Relaxed structures from a DFT study of one Ar atom in hydrogenated amorphous silicon carbonitride (SiCN:H) with 39% H (modelled as Si36N22C28H54)

They can include metastable forms, forms that only their symmetry keeps from distorting, and reference structures, such as a clean host or a free molecule. Many lattices were held, and may come from another functional. Learned potentials proposed many of the starting structures, and made any amorphous part.

A cell of the film with one added Ar (1 Ar, 28 C, 54 H, 22 N and 36 Si atoms), relaxed in r2SCAN+rVV10:
141
Lattice="11.5422 -0.4428 -0.017 -0.4551 11.1188 -0.7802 -0.0184 -0.7588 11.5805" pbc="T T T"
H 0.388 0.939 -0.064
Si 1.473 5.242 0.021
Si 5.433 7.425 -0.041
Si 2.503 2.312 0.077
N 11.3 4.26 0.104
H 2.954 7.937 0.192
Si 4.718 4.518 0.257
H 4.419 0.859 0.362
N 5.593 3.064 0.568
H 6.031 8.648 0.558
H 1.481 6.552 0.731
Si 11.183 2.673 0.816
C 2.784 4.085 0.811
H 2.982 0.018 0.925
H 9.749 2.279 0.919
C 3.514 0.978 0.965
H 10.683 10.46 0.989
Si 7.683 5.458 1.095
C 5.766 5.922 1.063
H 8.391 7.739 1.42
H 1.347 0.016 1.841
Si 6.216 3.104 2.144
H 9.576 6.655 2.077
C 8.496 6.847 2.056
N 7.743 3.995 2.15
H 4.467 9.235 2.167
C 0.447 -0.013 2.449
H 0.077 10.261 2.358
C 0.414 3.153 2.498
Si 2.151 3.841 2.588
H 6.916 9.091 2.57
H 2.862 10.283 2.599
Si 4.02 1.323 2.723
H 9.372 1.08 2.894
N 5.858 1.586 2.914
Si 5.481 5.794 2.958
H 11.353 3.396 3.087
N 5.15 4.108 3.078
H 10.344 4.99 3.145
H 1.191 5.881 3.176
N 6.581 8.489 3.321
Si 0.097 1.559 3.406
N 3.092 2.658 3.431
Si 4.862 8.621 3.448
N 1.964 5.324 3.547
N 4.293 6.981 3.526
N 9.941 1.057 3.743
Si 7.746 7.272 3.725
N 3.542 0.068 3.773
Si 8.096 4.392 3.876
H -0.07 7.561 4.026
H 7.184 10.375 4.017
C 9.873 4.987 4.136
H 10.479 9.661 4.111
C 6.852 5.778 4.286
Si 4.279 3.384 4.434
Si 3.087 6.212 4.514
Si 6.495 1.609 4.58
H 0.821 1.614 4.69
H 10.368 4.198 4.719
N 8.987 7.672 4.834
N 4.227 9.551 4.791
Si 10.365 6.636 4.895
C 7.857 2.904 4.962
C 11.079 9.815 5.007
C 7.554 0.236 5.245
Si 9.032 1.361 5.162
H 9.033 8.583 5.266
H 0.012 9.316 5.305
Si 4.029 0.093 5.41
C 4.05 4.919 5.429
H 0.814 -0.184 5.547
C 4.94 1.879 5.519
N 2.523 7.386 5.727
Si 5.77 5.644 5.863
H 6.335 8.049 5.943
Si 3.916 8.446 6.139
H 11.154 1.632 6.213
H 1.006 4.5 6.196
H 7.209 0.098 6.278
C 5.537 7.456 6.413
H 2.978 0.161 6.454
C 10.196 1.249 6.618
H 7.865 9.709 6.559
C 10.985 6.646 6.667
Si 7.859 3.458 6.777
Si 1.302 6.851 6.929
H 10.698 7.655 7.007
Si 3.261 4.743 7.06
C 1.45 5.024 7.052
Si 10.676 -0.461 7.213
Si 5.152 2.667 7.185
C 8.714 9.868 7.229
N 9.478 3.948 7.269
C 6.272 4.326 7.267
H 7.75 2.133 7.469
H 5.696 7.551 7.491
H 4.438 10.342 7.559
N 3.599 3.191 7.704
H 8.939 8.921 7.733
C 3.713 9.521 7.65
H 2.718 9.956 7.769
Si 9.973 5.521 7.853
H 7.928 6.761 7.89
H 1.399 -0.296 7.97
Si 10.102 2.445 8.026
H 5.676 1.717 8.207
N 4.044 5.809 8.245
H -0.151 10.253 8.449
C 0.494 -0.035 8.535
N 8.657 6.39 8.496
N 1.792 7.336 8.542
N 0.234 2.858 8.628
H 3.949 8.966 8.561
Si 0.775 4.489 8.712
H 8.829 -0.545 8.78
Si 5.497 5.067 8.918
H 1.402 8.17 8.967
H 3.424 0.928 9.332
Si 3.348 3.318 9.408
C 10.877 5.033 9.359
Si 2.904 6.326 9.449
H 6.228 7.33 9.383
Si 0.929 1.497 9.487
H 8.192 2.393 9.717
C 9.286 2.353 9.702
C 2.787 1.657 9.838
C 2.125 4.671 9.891
H -0.259 6.347 9.906
C 6.332 6.384 9.942
N 4.836 3.914 10.1
Si 8.149 6.217 10.148
H 9.6 1.439 10.221
Si 9.981 3.914 10.567
H 3.836 8.229 10.698
H 8.717 7.375 10.899
C 3.666 7.168 10.953
N 8.516 4.76 11.107
Ar 7.148 -0.759 11.197
C 0.62 1.237 11.355
H 6.073 1.916 11.355

A cell of the film (28 C, 54 H, 22 N and 36 Si atoms), relaxed in r2SCAN+rVV10:
140
Lattice="11.5422 -0.4428 -0.017 -0.4551 11.1188 -0.7802 -0.0184 -0.7588 11.5805" pbc="T T T"
H 0.415 0.947 -0.059
Si 1.5 5.248 0.021
Si 5.457 7.435 -0.042
Si 2.53 2.319 0.077
N 11.327 4.267 0.106
H 2.978 7.941 0.193
Si 4.745 4.526 0.256
H 4.45 0.865 0.363
H 6.055 8.665 0.545
N 5.621 3.072 0.569
H 1.508 6.558 0.731
Si 11.209 2.68 0.82
C 2.811 4.092 0.811
H 3.01 0.025 0.925
H 9.776 2.287 0.922
C 3.543 0.984 0.965
H 10.719 10.469 0.995
Si 7.709 5.467 1.097
C 5.792 5.932 1.063
H 8.418 7.747 1.422
H 1.382 0.025 1.856
Si 6.242 3.112 2.146
H 9.602 6.663 2.08
C 8.522 6.856 2.059
N 7.769 4.004 2.152
H 4.491 9.24 2.167
H 0.105 10.271 2.369
C 0.479 -0.003 2.459
C 0.44 3.161 2.502
Si 2.177 3.848 2.589
H 6.939 9.097 2.567
H 2.888 10.29 2.599
Si 4.047 1.33 2.723
H 9.402 1.089 2.9
N 5.884 1.595 2.914
Si 5.505 5.802 2.958
H -0.162 3.849 3.106
N 5.175 4.116 3.078
H 10.368 4.998 3.147
H 1.216 5.887 3.177
N 6.605 8.496 3.32
Si 0.126 1.569 3.413
N 3.118 2.664 3.431
Si 4.886 8.628 3.448
N 1.99 5.331 3.547
N 4.318 6.988 3.527
N 9.97 1.066 3.749
Si 7.77 7.28 3.726
N 3.57 0.076 3.772
Si 8.121 4.4 3.878
H -0.048 7.571 4.027
H 7.209 10.383 4.014
C 9.897 4.995 4.138
H 10.494 9.673 4.118
C 6.877 5.785 4.287
Si 4.304 3.391 4.434
Si 3.113 6.219 4.514
Si 6.52 1.616 4.58
H 0.848 1.627 4.698
H 10.392 4.207 4.722
N 9.008 7.679 4.838
N 4.251 9.558 4.791
Si 10.388 6.645 4.897
C 7.882 2.912 4.964
C 11.093 9.824 5.017
C 7.579 0.243 5.245
Si 9.056 1.368 5.165
H 9.056 8.592 5.268
H 0.029 9.324 5.309
Si 4.053 0.1 5.41
C 4.075 4.925 5.429
C 4.965 1.887 5.519
H 0.826 -0.172 5.56
N 2.547 7.392 5.726
Si 5.794 5.652 5.864
H 6.358 8.057 5.944
Si 3.939 8.453 6.139
H 11.176 1.63 6.22
H 1.03 4.504 6.196
H 7.233 0.101 6.277
C 5.56 7.463 6.414
H 3.001 0.169 6.453
C 10.216 1.254 6.625
H 7.88 9.72 6.574
C 11.01 6.653 6.669
Si 7.884 3.466 6.778
Si 1.326 6.856 6.929
H 10.724 7.662 7.01
Si 3.285 4.749 7.06
C 1.474 5.029 7.052
Si 10.691 -0.456 7.225
Si 5.177 2.674 7.185
C 8.732 9.868 7.243
N 9.503 3.954 7.27
C 6.296 4.334 7.267
H 7.774 2.141 7.47
H 5.719 7.558 7.491
C 3.73 9.528 7.65
H 4.444 10.358 7.553
N 3.624 3.198 7.704
H 8.961 8.911 7.725
H 2.731 9.95 7.774
Si 9.998 5.528 7.855
H 7.952 6.764 7.891
H 1.416 -0.294 7.976
Si 10.126 2.453 8.03
H 5.701 1.725 8.207
N 4.068 5.815 8.244
C 0.512 -0.029 8.543
N 8.682 6.396 8.497
N 1.817 7.341 8.542
H -0.132 10.261 8.46
N 0.258 2.865 8.629
H 3.977 8.976 8.559
Si 0.8 4.495 8.712
H 8.851 -0.563 8.812
Si 5.521 5.073 8.917
H 1.41 8.164 8.973
H 3.445 0.933 9.33
Si 3.373 3.324 9.408
C 10.903 5.04 9.361
Si 2.928 6.332 9.449
H 6.255 7.337 9.384
Si 0.953 1.504 9.49
H 8.216 2.406 9.719
C 9.31 2.363 9.705
C 2.81 1.664 9.838
C 2.15 4.677 9.891
H -0.233 6.354 9.907
C 6.357 6.39 9.942
N 4.861 3.921 10.1
Si 8.174 6.224 10.149
H 9.623 1.448 10.224
Si 10.007 3.922 10.57
H 3.856 8.233 10.697
H 8.741 7.382 10.899
C 3.689 7.173 10.954
N 8.542 4.768 11.11
C 0.646 1.244 11.359
H 6.101 1.92 11.358
